Relaxed surfaces of V5B6 (I41/amd)

Miller indices refer to the conventional cell with roughly a = 3.0 Å, c = 42.4 Å. A slab's termination, or an adsorbate's site, needn't be the most stable one. Unless it was free, the lattice is the bulk crystal's, which may come from another functional.

A (116) slab (72 B and 60 V atoms), relaxed in r2SCAN:
132
Lattice="4.2299 0 0 0 22.1226 0 0 0 25.6844" pbc="T T F"
B 3.207 2.086 7.335
B 2.081 13.147 7.335
V 1.035 2.686 7.535
B 0.009 6.207 7.474
V 0.023 13.748 7.535
B 1.049 17.268 7.474
B 3.196 10.229 7.575
B 2.091 21.29 7.575
V 2.168 6.794 7.666
V 3.119 17.855 7.666
B 2.109 0.833 7.825
B 3.178 11.894 7.825
V 0.004 0.046 7.883
V 1.054 11.107 7.883
V 3.201 4.236 8.002
B 1.085 4.918 7.994
V 2.087 15.298 8.002
B 4.202 15.979 7.994
V 4.204 8.372 8.118
B 2.081 9.049 8.062
V 1.083 19.434 8.118
B 3.206 20.11 8.062
B 1.076 1.409 9.298
B 4.211 12.471 9.298
B 2.125 5.547 9.439
B 3.162 16.608 9.439
V 3.179 2.076 9.518
B 1.068 9.626 9.51
V 2.109 13.138 9.518
B 4.22 20.687 9.51
V 0.014 6.213 9.65
V 1.044 17.274 9.65
V 3.172 10.465 9.823
V 2.115 21.526 9.823
B 4.229 0.22 10.05
V 1.059 3.642 9.953
B 1.058 11.282 10.05
V 4.229 14.704 9.953
V 2.13 7.788 10.078
V 3.158 18.849 10.078
B 3.179 4.302 10.176
B 2.109 15.363 10.176
B 0.009 8.444 10.295
B 1.048 19.505 10.295
B 3.179 0.809 11.345
B 2.108 11.87 11.345
V 1.057 1.458 11.537
B 0.006 4.952 11.477
V 0.001 12.519 11.537
B 1.052 16.013 11.477
B 3.176 9.025 11.58
B 2.111 20.086 11.58
V 2.123 5.612 11.669
V 3.165 16.673 11.669
V 1.057 9.849 11.829
V 0 20.911 11.829
V 3.172 3.034 11.988
V 2.115 14.095 11.988
V 0.005 7.187 12.124
B 3.176 10.675 12.079
V 1.052 18.249 12.124
B 2.111 21.737 12.079
B 1.059 3.687 12.19
B 4.228 14.748 12.19
B 2.119 7.824 12.316
B 3.168 18.886 12.316
B 1.053 0.204 13.368
B 0.004 11.265 13.368
B 2.113 4.342 13.494
B 3.174 15.403 13.494
V 3.167 0.841 13.56
B 1.061 8.414 13.605
V 2.12 11.902 13.56
B 4.226 19.476 13.605
V 0 4.995 13.696
V 1.057 16.056 13.696
V 3.172 9.24 13.856
V 2.115 20.302 13.856
V 1.05 2.417 14.015
V 0.008 13.478 14.015
V 2.116 6.57 14.147
B 1.062 10.065 14.105
V 3.172 17.631 14.147
B 4.226 21.126 14.105
B 3.166 3.076 14.208
B 2.121 14.138 14.208
B 4.223 7.219 14.34
B 1.064 18.281 14.34
B 2.124 10.646 15.39
B 3.163 21.707 15.39
B 4.224 3.726 15.508
B 1.064 14.788 15.508
V 1.043 0.24 15.606
B 3.173 7.808 15.635
V 0.015 11.301 15.606
B 2.114 18.869 15.635
V 2.114 4.386 15.732
V 3.174 15.447 15.732
V 1.057 8.625 15.861
V 0 19.686 15.861
V 3.159 1.815 16.034
V 2.129 12.877 16.034
B 1.047 2.481 16.245
V 4.224 5.952 16.167
B 3.183 9.464 16.174
B 0.01 13.543 16.245
V 1.064 17.013 16.167
B 2.105 20.525 16.174
B 2.096 6.619 16.387
B 3.191 17.68 16.387
B 4.196 10.04 17.622
V 2.089 10.717 17.566
B 1.091 21.102 17.622
V 3.198 21.779 17.566
B 2.087 3.11 17.69
V 4.202 3.792 17.682
B 3.2 14.172 17.69
V 1.086 14.853 17.682
V 3.169 7.982 17.801
V 2.119 19.044 17.801
B 1.063 7.196 17.859
B 4.224 18.257 17.859
V 1.004 1.235 18.018
V 0.053 12.296 18.018
V 2.138 5.342 18.15
B 1.082 8.861 18.11
V 3.149 16.403 18.15
B 4.206 19.922 18.11
B 3.164 1.821 18.21
B 2.124 12.883 18.21
B 4.196 5.942 18.349
B 1.092 17.004 18.349

A (114) slab (60 B and 50 V atoms), relaxed in r2SCAN with the first 42 atoms held:
110
Lattice="4.2299 0 0 2.1149 21.6112 0 0 0 25.0015" pbc="T T F"
V 1.057 9.357 10.56
B 4.23 4.444 10.658
B 3.172 10.205 10.73
V 2.115 5.117 10.792
B 3.172 0.316 10.913
V 1.057 0.971 11.043
V 4.23 6.73 11.114
B 2.115 7.385 11.245
V 3.172 2.584 11.365
B 4.23 19.107 11.428
B 1.057 3.257 11.499
V 2.115 19.955 11.597
B 3.172 15.043 11.695
V 5.287 15.716 11.829
B 4.23 20.803 11.767
B 4.23 10.914 11.95
V 2.115 11.57 12.08
V 3.172 17.328 12.151
B 5.287 17.984 12.282
V 4.23 13.182 12.402
B 1.057 8.095 12.465
B 2.115 13.855 12.536
V 3.172 8.943 12.634
B 2.115 4.03 12.732
B 1.057 9.791 12.804
V 4.23 4.703 12.867
B 3.172 21.513 12.987
V 3.172 0.557 13.117
V 2.115 6.316 13.188
B 4.23 6.971 13.319
V 1.057 2.17 13.439
B 2.115 18.693 13.502
B 3.172 2.843 13.573
V 4.23 19.541 13.671
B 5.287 14.629 13.769
B 2.115 20.389 13.841
V 3.172 15.302 13.904
B 2.115 10.501 14.024
V 4.23 11.156 14.154
V 5.287 16.914 14.225
B 3.172 17.57 14.356
V 2.115 12.768 14.476
B 4.204 19.956 7.33
B 3.165 15.926 7.603
V 2.111 20.748 7.609
V 5.237 16.524 7.743
B 4.253 21.58 7.65
B 4.195 11.804 7.845
B 5.309 18.801 7.942
V 2.138 12.42 7.984
V 3.183 18.142 8.05
B 2.09 14.685 8.239
V 4.202 14.01 8.308
B 1.076 8.918 8.356
B 1.062 10.6 8.45
B 2.119 4.91 8.634
V 3.167 9.82 8.584
B 1.043 0.8 8.678
V 4.274 5.513 8.78
V 3.161 1.366 8.999
B 4.192 7.792 8.966
V 2.081 7.122 9.082
V 1.076 3.019 9.329
B 3.185 3.663 9.273
B 2.104 19.511 9.352
B 5.28 15.444 9.619
V 4.228 20.364 9.566
B 2.122 21.223 9.695
V 3.161 16.128 9.769
B 2.097 11.311 9.86
V 4.225 11.997 10.016
V 5.276 17.729 10.06
B 3.166 18.401 10.213
V 2.115 13.597 10.307
B 3.176 8.501 10.353
B 4.226 14.272 10.469
B 3.172 7.689 14.541
B 4.229 13.453 14.613
V 1.055 8.524 14.693
B 4.228 3.617 14.794
B 3.176 9.388 14.914
V 2.118 4.297 14.958
B 5.273 21.078 15.061
V 1.058 0.175 15.176
V 4.225 5.894 15.252
B 2.095 6.579 15.406
V 3.165 1.757 15.489
B 1.051 2.447 15.644
B 4.222 18.26 15.728
V 2.114 19.131 15.732
V 5.309 14.888 15.926
B 3.192 14.215 15.993
B 4.233 19.944 16.057
V 2.083 10.766 16.184
V 3.138 16.483 16.232
B 4.192 10.097 16.298
B 5.308 17.088 16.392
V 4.274 12.375 16.494
B 2.116 12.977 16.634
V 3.165 8.069 16.682
B 1.06 7.289 16.819
B 1.075 8.971 16.904
B 2.083 3.207 17.014
V 4.197 3.883 16.953
B 3.15 20.773 17.124
V 5.322 21.417 17.191
V 2.137 5.473 17.28
B 4.194 6.086 17.423
V 1.004 1.346 17.508
B 3.162 1.986 17.666

A (112) slab (60 B and 50 V atoms), relaxed in r2SCAN:
110
Lattice="4.2299 0 0 0 21.2984 0 0 0 24.7251" pbc="T T F"
B 3.205 1.962 7.328
B 4.197 12.611 7.328
V 1.025 2.608 7.442
V 2.147 13.257 7.442
V 3.226 4.154 7.599
B 1.074 4.818 7.622
V 4.177 14.803 7.599
B 2.099 15.467 7.622
B 2.106 0.833 8.053
B 1.084 9.804 8.113
B 1.066 11.482 8.053
B 2.088 20.453 8.113
V 0.005 0.071 8.255
V 3.168 10.721 8.255
B 2.143 5.815 8.591
B 1.029 16.464 8.591
V 0.033 6.419 8.824
B 4.205 8.737 8.827
V 3.14 17.069 8.824
B 3.197 19.387 8.827
V 2.093 8.091 8.977
V 1.08 18.74 8.977
B 1.077 1.673 9.398
B 2.095 12.323 9.398
V 3.18 2.37 9.488
V 4.222 13.019 9.488
V 1.064 3.976 9.642
V 2.108 14.625 9.642
B 3.177 4.681 9.693
B 4.225 15.331 9.693
B 3.182 9.572 10.128
B 4.22 20.221 10.128
V 1.056 10.451 10.269
V 2.116 21.1 10.269
B 0.002 0.646 10.357
B 3.171 11.295 10.357
B 0.002 5.553 10.836
B 3.171 16.202 10.836
V 2.116 6.244 10.879
V 1.057 16.894 10.879
V 0.009 7.88 11.026
V 3.164 18.529 11.026
B 2.119 8.562 11.109
B 1.054 19.211 11.109
B 3.179 1.47 11.518
B 4.223 12.119 11.518
V 1.053 2.14 11.586
V 2.119 12.789 11.586
V 3.179 3.77 11.73
V 4.224 14.419 11.73
B 1.06 4.459 11.798
B 2.112 15.108 11.798
B 1.056 9.372 12.265
B 2.117 20.021 12.265
V 3.161 10.229 12.363
V 0.011 20.878 12.363
B 2.117 0.437 12.46
B 1.056 11.086 12.46
B 2.112 5.35 12.927
B 1.06 15.999 12.927
V 4.224 6.039 12.995
V 3.179 16.689 12.995
V 2.119 7.669 13.139
V 1.053 18.318 13.139
B 4.223 8.34 13.207
B 3.179 18.989 13.207
B 1.054 1.247 13.616
B 2.119 11.897 13.616
V 3.164 1.929 13.699
V 0.009 12.578 13.699
V 1.057 3.565 13.846
V 2.116 14.214 13.846
B 3.171 4.256 13.889
B 0.002 14.905 13.889
B 3.171 9.163 14.368
B 0.002 19.812 14.368
V 1.056 10.008 14.456
V 2.116 20.657 14.456
B 4.22 0.237 14.597
B 3.182 10.887 14.597
B 4.225 5.128 15.032
B 3.177 15.777 15.032
V 2.108 5.833 15.083
V 1.064 16.482 15.083
V 4.222 7.439 15.237
V 3.18 18.089 15.237
B 2.095 8.136 15.327
B 1.077 18.785 15.327
V 1.08 1.718 15.748
V 2.093 12.368 15.748
B 3.197 1.072 15.898
V 3.14 3.39 15.901
B 4.205 11.721 15.898
V 0.033 14.039 15.901
B 1.029 3.994 16.134
B 2.143 14.643 16.134
V 3.168 9.738 16.47
V 0.005 20.387 16.47
B 2.088 0.005 16.612
B 1.084 10.654 16.612
B 1.066 8.977 16.672
B 2.106 19.626 16.672
B 2.099 4.991 17.103
V 4.177 5.656 17.126
B 1.074 15.641 17.103
V 3.226 16.305 17.126
V 2.147 7.201 17.283
V 1.025 17.851 17.283
B 4.197 7.847 17.397
B 3.205 18.496 17.397

A (001) slab (12 B and 10 V atoms), relaxed in r2SCAN with the first 12 atoms held:
22
Lattice="2.991 0 0 0 2.991 0 0 0 34.109" pbc="T T F"
B 0 0 11.965
B 1.495 0 12.9
V 0 1.495 13.764
B 1.495 0 14.629
B 1.495 1.495 15.564
V 0 0 16.232
V 1.495 1.495 17.877
B 0 0 18.563
B 1.495 0 19.563
V 0 1.495 20.249
V 1.495 0 21.893
B 0 1.495 22.562
V 0 1.495 7.336
B 1.495 0 7.963
B 1.495 1.495 8.948
V 0 0 9.636
V 1.495 1.495 11.305
B 0 0 23.496
V 1.495 1.495 24.356
B 0 0 25.243
B 1.495 0 26.18
V 0 1.495 26.756

A (110) slab (60 B and 50 V atoms), relaxed in r2SCAN:
110
Lattice="4.2299 0 0 -2.1149 21.1932 0 0 0 24.0773" pbc="T T F"
B 2.139 0.827 7.318
B 2.129 5.849 7.33
B 0.023 8.719 7.299
B 2.092 12.474 7.299
B -0.014 15.344 7.33
B -0.024 20.366 7.318
V 0 0 7.441
V 0.053 6.507 7.364
V 2.076 8.073 7.36
V 0.039 13.12 7.36
V 2.062 14.686 7.364
B 1.044 1.841 8.159
B 3.198 4.763 8.201
B 3.169 9.737 8.181
B -1.054 11.456 8.181
B -1.083 16.431 8.201
B 1.071 19.352 8.159
V 1.057 10.597 8.343
V 3.166 2.452 8.37
V 1.087 4.139 8.372
V 1.028 17.054 8.372
V -1.051 18.741 8.37
V 2.115 0 9.437
B 0.011 0.872 9.395
B 0.004 5.783 9.404
V 2.123 6.487 9.422
V -0.002 8.101 9.412
B 2.129 8.815 9.384
B -0.014 12.378 9.384
V 2.117 13.092 9.412
V -0.009 14.706 9.422
B 2.111 15.41 9.404
B 2.104 20.321 9.395
V 1.065 2.473 10.438
V 3.173 4.112 10.432
B 1.057 9.734 10.431
V -1.057 10.597 10.418
B 1.058 11.459 10.431
V -1.058 17.082 10.432
V 1.05 18.72 10.438
B 3.177 1.79 10.452
B 1.06 4.804 10.456
B 1.055 16.389 10.456
B -1.062 19.403 10.452
V 0 0 11.515
B 2.115 0.863 11.522
B 2.117 5.799 11.521
V 0.007 6.49 11.52
V 2.109 8.13 11.514
B 0.003 8.802 11.514
B 2.112 12.391 11.514
V 0.006 13.063 11.514
V 2.108 14.703 11.52
B -0.002 15.395 11.521
B 0 20.33 11.522
B 1.055 1.794 12.563
V 3.179 2.466 12.563
V 1.051 4.107 12.557
B 3.17 4.798 12.557
B 3.172 9.734 12.556
V 1.057 10.597 12.562
B -1.057 11.46 12.556
B -1.055 16.395 12.557
V 1.064 17.087 12.557
V -1.064 18.727 12.563
B 1.06 19.399 12.563
B 0.001 0.862 13.646
B -0.003 5.793 13.621
V 2.114 6.485 13.645
V -0.008 8.123 13.639
B 2.111 8.806 13.625
B 0.004 12.387 13.625
V 2.123 13.07 13.639
V 0 14.708 13.645
B 2.118 15.401 13.621
B 2.114 20.331 13.646
V 2.115 0 13.659
V -1.057 10.597 14.64
B 3.158 1.782 14.693
V 1.06 2.495 14.665
V 3.164 4.109 14.656
B 1.054 4.814 14.673
B 1.047 9.724 14.683
B 1.068 11.469 14.683
B 1.061 16.379 14.673
V -1.049 17.084 14.656
V 1.055 18.698 14.665
B -1.044 19.411 14.693
V 0 0 15.734
V -0.03 6.457 15.706
V 2.122 8.144 15.707
V -0.007 13.049 15.707
V 2.145 14.736 15.706
B 2.119 0.859 15.896
B 2.09 5.834 15.876
B 0.013 8.756 15.918
B 2.102 12.438 15.918
B 0.025 15.359 15.876
B -0.004 20.334 15.896
V 1.057 10.597 16.636
V 3.211 2.523 16.717
V 1.005 4.09 16.713
B 3.158 4.747 16.748
B -1.043 16.446 16.748
V 1.11 17.103 16.713
V -1.096 18.67 16.717
B 1.035 1.878 16.778
B 3.149 9.77 16.759
B -1.034 11.423 16.759
B 1.08 19.315 16.778

A (118) slab (72 B and 60 V atoms), relaxed in r2SCAN with the first 50 atoms held:
132
Lattice="4.2299 0 0 2.1149 22.8193 0 0 0 26.4806" pbc="T T F"
V 4.23 11.308 11.089
B 4.23 17.312 11.208
B 5.287 20.178 11.214
B 2.115 11.946 11.344
V 2.115 18.115 11.529
V 3.172 20.799 11.462
V 3.172 15.431 11.596
B 4.23 1.465 11.714
B 5.287 16.051 11.844
B 4.23 18.918 11.85
V 2.115 2.102 11.969
V 5.287 22.326 12.071
B 3.172 5.51 12.191
B 2.115 8.376 12.196
B 1.057 0.144 12.326
V 4.23 8.997 12.444
V 1.057 6.313 12.511
V 4.23 3.629 12.578
B 5.287 12.482 12.697
B 2.115 4.25 12.826
B 3.172 7.116 12.832
V 3.172 13.12 12.951
V 2.115 10.524 13.054
B 2.115 16.528 13.173
B 3.172 19.394 13.178
B 4.23 11.161 13.308
V 5.287 20.015 13.426
V 4.23 17.331 13.493
V 5.287 14.647 13.56
B 2.115 0.681 13.679
B 3.172 15.267 13.808
B 2.115 18.134 13.814
V 4.23 1.318 13.933
V 3.172 21.542 14.036
B 1.057 4.726 14.155
B 4.23 7.592 14.16
B 5.287 22.179 14.29
V 2.115 8.213 14.408
V 2.115 2.845 14.543
V 3.172 5.529 14.475
B 3.172 11.698 14.661
B 4.23 3.466 14.79
B 1.057 6.332 14.796
V 5.287 12.336 14.915
V 4.23 9.74 15.018
B 4.23 15.744 15.137
B 5.287 18.61 15.143
B 2.115 10.377 15.272
V 3.172 19.231 15.39
V 2.115 16.547 15.457
B 4.209 18.891 7.321
B 5.322 21.816 7.34
V 3.151 22.39 7.599
V 3.219 17.072 7.74
V 2.129 19.752 7.728
B 4.23 20.532 7.72
B 4.238 3.079 7.849
B 5.312 17.74 7.865
V 2.167 3.644 8.093
V 3.201 1.074 8.2
B 1.084 1.75 8.254
B 3.195 7.067 8.306
B 2.08 9.995 8.322
V 4.254 10.57 8.574
V 4.203 5.172 8.686
B 2.081 5.85 8.693
V 1.051 7.914 8.691
B 3.177 8.703 8.704
B 5.277 14.05 8.842
V 3.112 14.679 9.09
V 2.074 12.073 9.179
B 4.189 12.749 9.241
B 2.112 18.119 9.243
B 3.198 20.972 9.247
V 5.267 16.206 9.548
V 5.298 21.605 9.518
V 4.228 18.922 9.589
B 2.122 2.245 9.748
B 3.164 16.839 9.862
B 2.123 19.721 9.892
V 4.24 2.888 10.017
V 1.057 0.305 10.092
B 1.067 6.294 10.183
B 4.211 9.147 10.218
B 3.176 0.936 10.37
V 2.107 9.791 10.494
V 2.126 4.414 10.589
V 3.172 7.103 10.566
B 3.156 13.263 10.725
B 4.237 5.047 10.863
B 1.058 7.895 10.863
V 5.267 13.89 11.019
V 3.173 13.867 15.486
B 2.115 22.712 15.633
B 5.3 14.497 15.797
B 4.223 17.353 15.817
V 2.118 0.526 15.913
V 5.281 20.761 15.986
B 3.174 3.936 16.124
B 2.124 6.779 16.121
B 3.169 21.402 16.256
V 1.061 4.726 16.419
V 4.246 7.408 16.392
V 4.228 2.043 16.49
B 1.06 10.906 16.635
B 2.1 2.685 16.77
B 3.185 5.533 16.798
V 2.118 8.931 16.943
V 3.171 11.561 16.957
B 4.231 9.577 17.207
B 2.102 14.958 17.307
V 4.225 15.742 17.317
B 3.208 17.804 17.305
V 5.316 18.482 17.315
V 5.268 13.056 17.409
B 3.216 13.694 17.673
B 2.09 16.593 17.705
B 4.208 21.9 17.751
V 2.092 22.578 17.804
V 3.125 20.005 17.909
B 5.284 20.572 18.155
B 1.066 3.123 18.282
V 3.171 3.916 18.297
B 4.201 5.97 18.29
V 2.092 6.644 18.295
V 2.142 1.257 18.413
B 3.196 10.011 18.614
B 4.199 1.835 18.664
B 1.087 4.756 18.68
V 4.298 8.175 18.846
V 1.111 10.659 18.769
B 2.15 8.727 19.12
